Relaxed structures from a DFT study of interstitial F at the threading screw (c-type) dislocation in GaN (P63mc)

They can include metastable forms and reference structures, such as a clean host or a free molecule. Learned potentials proposed many of the starting structures, and made any amorphous part.

The defect in the dipole's cell (FGa336N336, charge -1), relaxed in r2SCAN:
673
Lattice="17.5781 -19.2567 2.5678 20.6375 19.2567 -2.5087 0 0 10.3674" pbc="T T T"
N 15.386 13.3 -1.407
N 16.968 10.533 -1.344
N 23.319 10.553 -1.304
N 24.899 13.327 -1.295
N 20.145 10.545 -1.246
N 18.557 13.304 -1.202
N 21.731 13.316 -1.167
N 20.136 16.076 -0.961
N 23.302 16.09 -0.997
Ga 13.749 8.707 -0.919
Ga 26.524 8.726 -0.889
Ga 15.348 11.458 -0.809
Ga 15.343 5.955 -0.655
Ga 24.942 5.966 -0.671
Ga 16.943 8.705 -0.685
Ga 23.338 8.716 -0.665
Ga 24.927 11.473 -0.734
Ga 20.141 8.712 -0.597
Ga 18.541 11.455 -0.626
Ga 21.737 11.463 -0.6
Ga 16.943 14.206 -0.593
Ga 18.543 5.964 -0.503
Ga 21.742 5.971 -0.504
Ga 20.134 14.207 -0.471
Ga 23.325 14.219 -0.514
N 4.249 3.241 -0.252
Ga 16.95 3.217 -0.318
Ga 20.145 3.225 -0.263
Ga 23.342 3.237 -0.32
Ga 18.536 16.955 -0.262
Ga 21.714 16.963 -0.234
Ga 12.193 0.467 0.025
Ga 15.376 0.472 0
Ga 18.557 0.473 0.017
Ga 21.732 0.481 0.031
Ga 24.905 0.503 0.034
N 32.726 3.162 0.026
N 7.495 3.233 0.06
N 9.262 0.393 0.235
Ga 2.629 2.289 0.227
Ga 16.999 -2.282 0.334
Ga 23.378 -2.262 0.416
Ga 5.827 2.288 0.352
Ga 34.406 2.253 0.371
N 28.252 -3.15 0.497
Ga 13.82 -2.28 0.487
N 29.542 3.466 0.548
N 9.051 5.953 0.505
N 31.251 6.033 0.461
Ga 26.595 -2.178 0.647
N 10.618 8.707 0.697
N 29.653 8.75 0.732
Ga 24.982 -5.005 0.791
N 8.947 -3.143 0.777
Ga 31.004 2.271 0.757
N 10.736 3.219 0.811
Ga 32.837 4.992 0.833
N 7.43 -5.922 0.918
Ga 12.241 -5.02 0.911
Ga 10.632 -2.241 0.94
Ga 9.049 2.389 0.874
Ga 7.392 5.034 0.874
N 28.029 6.022 0.929
N 12.219 5.949 0.974
N 13.791 8.704 1.037
Ga 10.65 -7.767 1.141
Ga 26.567 -7.774 1.086
N 31.413 -3.164 1.111
N 26.469 8.751 1.066
N 15.388 11.45 1.144
Ga 28.156 -4.976 1.19
N 29.484 0.989 1.216
Ga 8.985 7.782 1.152
N 24.894 11.502 1.221
N 5.817 -3.164 1.313
Ga 29.709 5.138 1.308
N 15.369 5.925 1.302
N 24.907 5.94 1.285
N 16.963 8.69 1.269
N 23.316 8.713 1.289
N 18.556 11.46 1.327
Ga 29.74 -7.775 1.439
Ga 9.062 -4.983 1.363
N 13.794 3.143 1.443
N 26.5 3.128 1.362
Ga 10.581 5.029 1.393
N 20.141 8.702 1.357
N 21.729 11.475 1.353
N 16.98 14.222 1.36
N 23.31 14.253 1.44
Ga 7.477 -7.77 1.497
N 34.552 -3.181 1.49
Ga 29.8 -2.108 1.457
N 18.549 5.935 1.452
N 21.731 5.942 1.452
Ga 12.163 7.793 1.537
Ga 28.1 7.833 1.546
N 20.143 14.232 1.482
N 16.962 3.171 1.639
N 23.321 3.174 1.638
Ga 13.753 10.547 1.64
Ga 31.333 -5.017 1.659
N 7.164 -0.371 1.662
N 20.139 3.183 1.692
Ga 26.517 10.574 1.716
N 18.558 16.993 1.691
N 21.72 17.002 1.72
Ga 5.877 -5.031 1.783
N 1.048 -0.412 1.843
N 4.174 -0.391 1.802
N 33.008 -0.364 1.817
Ga 26.543 5.025 1.812
Ga 15.345 7.789 1.839
Ga 24.936 7.797 1.848
Ga 15.36 13.274 1.82
Ga 7.398 -2.252 1.888
N 36.125 -0.416 1.898
N 29.898 -0.17 1.95
Ga 28.129 2.209 1.877
Ga 13.749 5.034 1.871
Ga 16.948 10.534 1.885
Ga 23.336 10.553 1.925
Ga 24.927 13.32 1.934
N 12.241 0.296 1.98
N 15.394 0.401 1.955
N 18.546 0.424 1.972
N 21.673 0.43 1.986
N 24.753 0.38 2.001
Ga 18.544 7.794 1.998
Ga 21.741 7.8 2.004
Ga 20.142 10.543 1.984
Ga 18.544 13.286 2.027
Ga 32.941 -2.277 2.102
F 27.38 0.248 2.101
Ga 12.224 2.225 2.058
Ga 16.947 5.047 2.103
Ga 23.343 5.051 2.095
Ga 21.736 13.298 2.062
N 18.607 -16.024 2.246
Ga 4.253 -2.28 2.184
N 2.625 2.353 2.184
Ga 20.144 5.054 2.171
Ga 23.324 16.057 2.231
N 15.377 -16.038 2.302
N 17 -2.334 2.288
N 20.178 -2.331 2.28
Ga 8.804 0.347 2.308
Ga 15.373 2.294 2.324
Ga 24.923 2.278 2.31
N 5.808 2.382 2.302
N 34.46 2.358 2.333
Ga 20.132 16.04 2.267
N 13.828 -2.356 2.439
N 23.361 -2.344 2.379
Ga 18.552 2.305 2.408
Ga 21.734 2.311 2.413
N 16.995 -13.295 2.501
N 20.209 -13.288 2.511
N 18.6 -5.076 2.495
N 21.791 -5.081 2.549
N 18.603 -10.555 2.609
N 17.004 -7.816 2.635
N 20.203 -7.817 2.625
N 15.413 -5.076 2.59
N 26.552 -2.419 2.622
Ga 2.613 0.463 2.584
Ga 5.721 0.476 2.583
N 13.778 -13.303 2.652
N 23.424 -13.29 2.693
N 15.399 -10.557 2.685
N 21.809 -10.555 2.688
N 24.979 -5.107 2.747
Ga 16.977 -0.451 2.711
Ga 20.117 -0.45 2.722
Ga 34.56 0.452 2.661
Ga 37.686 0.455 2.655
Ga 31.585 0.574 2.722
N 31.261 2.467 2.702
Ga 17.001 -16.976 2.791
N 13.815 -7.806 2.796
N 23.4 -7.822 2.763
Ga 13.832 -0.455 2.759
Ga 23.205 -0.449 2.77
N 8.964 2.273 2.83
N 7.422 5.062 2.828
N 32.854 5.11 2.791
N 25.014 -10.553 2.921
N 12.212 -10.513 2.906
N 12.229 -5.085 2.863
N 10.675 -2.417 2.901
N 26.599 -7.802 3.042
Ga 18.593 -3.208 2.991
Ga 21.762 -3.212 3.038
Ga 26.07 -0.634 2.976
Ga 4.203 3.213 2.974
Ga 15.403 -14.238 3.12
Ga 18.6 -14.225 3.057
Ga 21.79 -14.221 3.147
N 10.61 -7.761 3.098
N 28.19 -5.048 3.147
Ga 15.432 -3.209 3.075
Ga 10.711 -0.532 3.111
N 9.031 7.769 3.111
Ga 17.008 -11.48 3.237
Ga 20.195 -11.472 3.243
Ga 17.016 -5.967 3.211
Ga 20.19 -5.964 3.195
Ga 24.931 -3.257 3.222
Ga 32.9 3.239 3.224
Ga 15.424 -8.726 3.344
Ga 18.604 -8.721 3.262
Ga 21.786 -8.72 3.331
Ga 23.364 -5.973 3.327
N 9.008 -4.986 3.324
Ga 7.377 3.182 3.272
N 29.633 5.058 3.271
Ga 13.819 -11.481 3.384
Ga 23.382 -11.469 3.406
N 29.782 -7.789 3.397
Ga 13.85 -5.97 3.388
Ga 12.296 -3.237 3.368
N 29.889 -2.418 3.409
N 10.627 4.975 3.355
Ga 24.972 -8.713 3.544
N 7.429 -7.746 3.454
N 12.204 7.756 3.495
N 28.064 7.809 3.501
Ga 12.242 -8.693 3.571
Ga 26.557 -5.953 3.613
N 31.405 -5.065 3.609
N 13.79 10.531 3.596
Ga 10.662 -11.432 3.677
Ga 10.652 -5.929 3.728
N 5.843 -4.977 3.741
Ga 28.172 -3.197 3.688
Ga 8.978 5.929 3.729
Ga 31.295 5.957 3.692
N 26.486 10.568 3.671
N 7.429 -2.168 3.848
N 27.97 2.233 3.809
Ga 29.655 3.206 3.848
N 13.795 4.99 3.829
N 26.463 5.027 3.769
N 15.376 7.766 3.795
N 24.899 7.794 3.804
N 16.968 10.533 3.838
N 15.384 13.297 3.772
Ga 9.061 -8.685 3.9
Ga 28.151 -8.708 3.869
Ga 10.572 8.704 3.924
N 20.144 10.545 3.937
N 23.317 10.555 3.879
N 24.898 13.328 3.89
Ga 29.742 -5.949 4.02
Ga 9.077 -3.163 3.982
Ga 29.728 -0.594 3.975
N 12.24 2.181 4.003
Ga 10.564 3.143 4.004
N 23.308 5.031 4.049
N 18.554 7.778 3.951
N 21.729 7.788 3.957
Ga 29.701 8.724 3.959
N 18.556 13.303 3.98
N 21.728 13.317 4.017
Ga 7.476 -5.927 4.146
N 32.997 -2.261 4.051
N 4.258 -2.231 4.14
N 16.965 5.015 4.057
N 20.14 5.026 4.125
Ga 28.105 5.973 4.146
Ga 12.153 5.937 4.201
N 20.128 16.077 4.222
N 23.298 16.091 4.187
Ga 31.368 -3.257 4.33
N 15.379 2.251 4.279
N 24.875 2.26 4.265
Ga 13.75 8.705 4.265
Ga 26.521 8.728 4.297
N 18.553 2.267 4.363
N 21.723 2.271 4.369
Ga 15.348 11.457 4.373
Ga 5.896 -3.175 4.539
N 2.655 0.504 4.536
N 5.853 0.538 4.515
Ga 15.343 5.954 4.529
Ga 24.933 5.974 4.512
Ga 16.943 8.704 4.499
Ga 23.336 8.719 4.518
Ga 24.926 11.475 4.451
N 31.344 0.418 4.65
N 34.528 0.491 4.613
N 37.692 0.494 4.609
Ga 26.52 3.235 4.571
Ga 20.14 8.712 4.586
Ga 18.541 11.454 4.557
Ga 21.736 11.464 4.583
Ga 16.942 14.201 4.589
N 17.016 -16.914 4.749
Ga 34.524 -3.229 4.713
N 13.768 -0.505 4.715
N 16.962 -0.489 4.666
N 20.133 -0.486 4.677
N 23.278 -0.487 4.727
Ga 13.74 3.205 4.666
Ga 18.542 5.964 4.681
Ga 21.739 5.972 4.68
Ga 20.132 14.208 4.712
Ga 23.323 14.22 4.67
N 26.325 -0.526 4.84
N 18.584 -3.23 4.946
Ga 7.507 -0.401 4.902
Ga 27.968 0.462 4.871
N 4.253 3.243 4.932
Ga 16.949 3.218 4.866
Ga 20.141 3.226 4.921
Ga 23.329 3.235 4.858
Ga 18.523 16.951 4.921
Ga 21.708 16.963 4.95
N 18.606 -14.173 5.012
N 15.384 -3.23 5.03
N 21.78 -3.233 4.994
Ga 4.262 -0.449 5.037
N 15.408 -14.173 5.076
N 21.802 -14.165 5.101
N 20.199 -5.97 5.149
Ga 1.066 -0.462 5.075
Ga 32.929 -0.512 5.056
Ga 36.103 -0.475 5.131
N 10.463 -0.401 5.09
N 17.005 -11.441 5.191
N 20.206 -11.44 5.196
N 18.604 -8.706 5.215
N 16.997 -5.968 5.165
N 24.983 -3.244 5.183
Ga 12.192 0.467 5.21
Ga 15.374 0.472 5.186
Ga 18.549 0.474 5.206
Ga 21.706 0.484 5.234
N 7.496 3.233 5.244
N 32.842 3.232 5.182
N 13.806 -11.432 5.339
N 15.402 -8.702 5.298
N 21.806 -8.71 5.285
N 13.792 -5.958 5.344
N 23.401 -5.976 5.284
N 12.162 -3.202 5.332
Ga 24.826 0.526 5.279
N 23.409 -11.449 5.36
N 9.262 0.393 5.42
Ga 2.635 2.289 5.412
Ga 15.424 -16.054 5.522
Ga 18.604 -16.049 5.474
N 12.199 -8.691 5.527
N 25.01 -8.72 5.501
Ga 16.996 -2.283 5.519
Ga 20.176 -2.283 5.509
Ga 5.829 2.288 5.537
N 10.608 -11.443 5.634
N 26.608 -5.962 5.573
Ga 23.358 -2.276 5.6
Ga 34.469 2.263 5.559
N 31.249 5.98 5.647
Ga 17.01 -13.303 5.73
Ga 20.192 -13.298 5.74
N 10.588 -5.929 5.687
Ga 18.6 -5.038 5.726
N 28.224 -3.176 5.653
Ga 13.818 -2.28 5.672
N 9.051 5.952 5.689
Ga 18.603 -10.548 5.84
N 28.197 -8.725 5.827
Ga 15.42 -5.037 5.821
Ga 21.783 -5.037 5.781
Ga 31.278 2.248 5.8
N 29.6 3.223 5.801
Ga 13.833 -13.292 5.875
Ga 23.375 -13.302 5.92
Ga 15.422 -10.546 5.914
Ga 21.788 -10.547 5.919
N 9.018 -8.69 5.856
Ga 17.013 -7.793 5.866
Ga 20.196 -7.793 5.856
Ga 26.533 -2.265 5.862
N 10.618 8.705 5.881
N 29.657 8.736 5.915
Ga 13.831 -7.788 6.028
Ga 23.382 -7.795 5.996
N 29.788 -5.951 5.979
Ga 24.963 -5.034 5.991
N 8.946 -3.142 5.961
N 10.738 3.218 5.995
Ga 32.878 5.013 6.04
Ga 24.976 -10.554 6.149
Ga 12.24 -10.538 6.136
N 7.429 -5.921 6.102
Ga 12.24 -5.02 6.095
Ga 10.63 -2.241 6.125
Ga 9.049 2.389 6.058
Ga 7.393 5.034 6.058
N 28.058 5.972 6.097
N 12.22 5.948 6.158
N 13.792 8.697 6.221
Ga 10.648 -7.767 6.325
Ga 26.564 -7.784 6.269
N 31.392 -3.171 6.267
Ga 8.984 7.782 6.336
N 26.485 8.732 6.252
N 15.397 11.43 6.326
Ga 28.145 -5.001 6.367
N 24.901 11.495 6.406
Ga 9.061 -4.982 6.547
N 5.815 -3.163 6.498
N 26.514 3.159 6.53
Ga 29.722 5.035 6.458
N 15.371 5.922 6.486
N 24.913 5.944 6.469
N 16.967 8.682 6.453
N 20.144 8.698 6.54
N 23.32 8.712 6.473
N 18.562 11.451 6.511
N 21.732 11.472 6.537
N 16.995 14.2 6.543
Ga 29.739 -7.782 6.624
N 13.797 3.141 6.628
Ga 10.581 5.028 6.577
N 18.553 5.93 6.636
N 21.735 5.94 6.635
N 23.314 14.251 6.624
Ga 7.476 -7.769 6.681
N 34.539 -3.187 6.667
Ga 29.727 -2.239 6.66
Ga 12.162 7.791 6.721
Ga 28.117 7.798 6.724
N 20.149 14.229 6.666
Ga 31.331 -5.024 6.839
N 7.163 -0.37 6.847
N 16.969 3.167 6.823
N 23.34 3.175 6.817
Ga 13.756 10.54 6.824
N 28.246 0.332 6.857
N 20.153 3.177 6.877
Ga 26.524 10.563 6.899
N 18.568 16.986 6.874
N 21.725 17.001 6.904
Ga 5.876 -5.031 6.967
N 1.034 -0.411 7.029
N 4.169 -0.39 6.986
N 32.931 -0.404 6.995
Ga 28.179 2.279 6.986
Ga 26.549 5.038 7.002
Ga 15.347 7.786 7.023
Ga 24.939 7.798 7.034
Ga 15.378 13.249 7.006
Ga 7.396 -2.252 7.073
N 36.089 -0.418 7.085
N 15.405 0.399 7.141
Ga 13.75 5.032 7.056
Ga 16.954 10.523 7.069
Ga 23.339 10.551 7.109
Ga 24.931 13.315 7.117
N 29.543 -0.329 7.159
N 12.245 0.295 7.165
N 18.576 0.421 7.16
N 21.76 0.426 7.186
N 24.968 0.419 7.219
Ga 12.227 2.224 7.243
Ga 18.548 7.789 7.182
Ga 21.745 7.798 7.188
Ga 20.147 10.538 7.168
Ga 18.555 13.275 7.211
Ga 21.741 13.296 7.246
Ga 32.919 -2.308 7.295
Ga 16.95 5.044 7.287
Ga 23.347 5.053 7.278
N 18.618 -16.02 7.43
Ga 4.25 -2.279 7.368
N 2.622 2.353 7.368
Ga 20.149 5.05 7.355
Ga 23.328 16.055 7.414
N 15.411 -16.025 7.481
N 17.008 -2.334 7.472
N 20.196 -2.327 7.464
Ga 8.803 0.346 7.493
Ga 15.377 2.292 7.509
Ga 24.961 2.324 7.507
N 34.444 2.338 7.519
N 5.806 2.382 7.486
Ga 20.139 16.037 7.45
N 13.831 -2.357 7.623
N 23.398 -2.323 7.555
Ga 18.562 2.303 7.594
Ga 21.757 2.311 7.602
N 17.005 -13.288 7.685
N 20.213 -13.284 7.695
N 18.606 -5.071 7.68
N 21.801 -5.064 7.735
N 13.796 -13.286 7.835
N 18.607 -10.549 7.793
N 17.008 -7.812 7.819
N 20.207 -7.808 7.809
N 15.415 -5.077 7.774
N 26.632 -2.325 7.829
Ga 34.494 0.434 7.847
Ga 2.605 0.463 7.768
Ga 5.718 0.476 7.767
Ga 31.383 0.495 7.787
Ga 37.663 0.452 7.838
N 31.241 2.393 7.779
N 23.425 -13.288 7.877
N 15.404 -10.55 7.868
N 21.813 -10.547 7.873
N 25 -5.049 7.946
Ga 13.839 -0.456 7.943
Ga 16.995 -0.451 7.895
Ga 20.17 -0.446 7.905
Ga 17.02 -16.973 7.978
N 13.813 -7.81 7.981
N 23.408 -7.803 7.95
N 12.23 -5.087 8.047
Ga 23.364 -0.432 7.953
Ga 26.627 -0.402 7.999
N 8.964 2.273 8.014
N 7.422 5.063 8.012
N 32.847 5.064 7.996
N 25.013 -10.552 8.105
N 12.206 -10.528 8.091
N 10.677 -2.418 8.084
Ga 18.606 -14.222 8.242
N 26.595 -7.805 8.225
Ga 18.606 -3.202 8.175
Ga 21.793 -3.19 8.221
Ga 4.201 3.213 8.158
Ga 15.417 -14.229 8.306
Ga 21.792 -14.22 8.331
N 10.609 -7.767 8.282
N 28.184 -5.081 8.326
Ga 15.437 -3.208 8.258
Ga 10.713 -0.532 8.293
N 9.031 7.771 8.294
Ga 17.013 -11.474 8.422
Ga 20.199 -11.468 8.427
Ga 18.608 -8.715 8.446
Ga 17.021 -5.963 8.395
Ga 20.2 -5.954 8.378
Ga 24.992 -3.162 8.409
Ga 32.846 3.168 8.429
N 29.648 5.094 8.398
Ga 15.427 -8.722 8.529
Ga 21.792 -8.709 8.515
Ga 23.383 -5.943 8.51
N 9.009 -4.989 8.508
Ga 7.376 3.183 8.456
N 10.626 4.976 8.539
Ga 13.827 -11.473 8.571
Ga 23.382 -11.468 8.591
N 7.433 -7.752 8.638
N 29.783 -7.801 8.581
Ga 13.85 -5.972 8.571
Ga 12.298 -3.238 8.552
N 29.922 -2.603 8.579
Ga 24.971 -8.713 8.729
N 12.203 7.757 8.679
N 28.069 7.804 8.681
Ga 12.239 -8.701 8.754
Ga 26.55 -5.958 8.8
N 31.428 -5.114 8.789
N 13.789 10.534 8.78
Ga 10.655 -11.461 8.858
Ga 10.653 -5.933 8.911
N 5.846 -4.979 8.925
Ga 28.177 -3.251 8.904
N 28.03 2.261 8.936
Ga 8.978 5.931 8.913
Ga 31.297 5.968 8.874
N 26.488 10.566 8.853
N 7.43 -2.169 9.031
Ga 29.683 3.28 9.022
N 13.794 4.99 9.013
N 26.482 5.021 8.961
N 15.376 7.767 8.979
N 24.903 7.789 8.989
Ga 9.063 -8.695 9.084
Ga 28.149 -8.71 9.053
N 18.555 7.778 9.135
N 21.73 7.788 9.141
Ga 10.572 8.708 9.108
Ga 29.703 8.724 9.142
Ga 29.749 -5.963 9.203
Ga 9.078 -3.165 9.165
N 33.025 -2.322 9.234
Ga 29.765 -0.824 9.205
N 12.24 2.181 9.188
Ga 10.563 3.143 9.187
N 16.966 5.015 9.241
N 23.312 5.032 9.231
Ga 7.478 -5.931 9.329
N 4.26 -2.232 9.323
N 20.142 5.026 9.309
Ga 28.12 5.972 9.34
Ga 12.153 5.938 9.385
Ga 31.413 -3.322 9.542
N 15.38 2.251 9.463
N 18.556 2.267 9.547
N 24.895 2.286 9.455
N 31.341 0.22 9.648
N 21.732 2.276 9.555
Ga 5.898 -3.176 9.722
N 2.654 0.503 9.719
N 5.853 0.538 9.699
N 16.967 -0.489 9.848
N 34.52 0.476 9.794
N 37.689 0.492 9.79
Ga 13.74 3.206 9.849
Ga 26.567 3.221 9.767
N 17.008 -16.916 9.935
Ga 34.548 -3.253 9.899
N 13.77 -0.505 9.898
N 20.147 -0.484 9.856
N 23.318 -0.48 9.896
N 26.518 -0.384 9.989
N 18.59 -3.228 10.129
Ga 7.507 -0.402 10.085
Ga 28.227 0.593 10.052
N 18.604 -14.175 10.196
N 15.386 -3.229 10.214
N 21.797 -3.222 10.177
Ga 32.919 -0.531 10.201
Ga 4.262 -0.449 10.22
N 15.405 -14.184 10.261
N 21.802 -14.165 10.285
N 16.999 -5.968 10.349
N 20.205 -5.966 10.332
Ga 1.065 -0.461 10.256
Ga 36.099 -0.476 10.308
N 10.463 -0.402 10.273
N 17.004 -11.445 10.375
N 20.207 -11.439 10.38
N 18.605 -8.706 10.399
N 25.026 -3.188 10.367
N 13.803 -11.446 10.526
N 23.41 -11.447 10.545
N 15.402 -8.706 10.483
N 21.811 -8.704 10.469
N 13.794 -5.958 10.527
N 23.415 -5.958 10.465
N 12.164 -3.202 10.515
Ga 15.405 -16.068 10.712
Ga 18.598 -16.052 10.659
N 12.202 -8.69 10.709
N 25.014 -8.714 10.686
Ga 20.185 -2.28 10.69
N 10.616 -11.437 10.811
N 26.619 -5.949 10.758
Ga 17.006 -13.308 10.914
Ga 20.191 -13.298 10.924
N 10.59 -5.929 10.87
Ga 18.603 -5.037 10.909
Ga 18.602 -10.549 11.023
N 9.02 -8.69 11.039
N 28.197 -8.721 11.011
Ga 17.014 -7.794 11.05
Ga 20.199 -7.791 11.039
Ga 15.422 -5.036 11.004
Ga 21.791 -5.031 10.962
Ga 13.826 -13.312 11.064
Ga 23.375 -13.3 11.103
Ga 15.42 -10.552 11.098
Ga 21.79 -10.544 11.102
Ga 13.833 -7.787 11.211
Ga 23.387 -7.784 11.176
N 29.791 -5.943 11.163
Ga 12.243 -10.535 11.318
Ga 24.977 -10.55 11.333
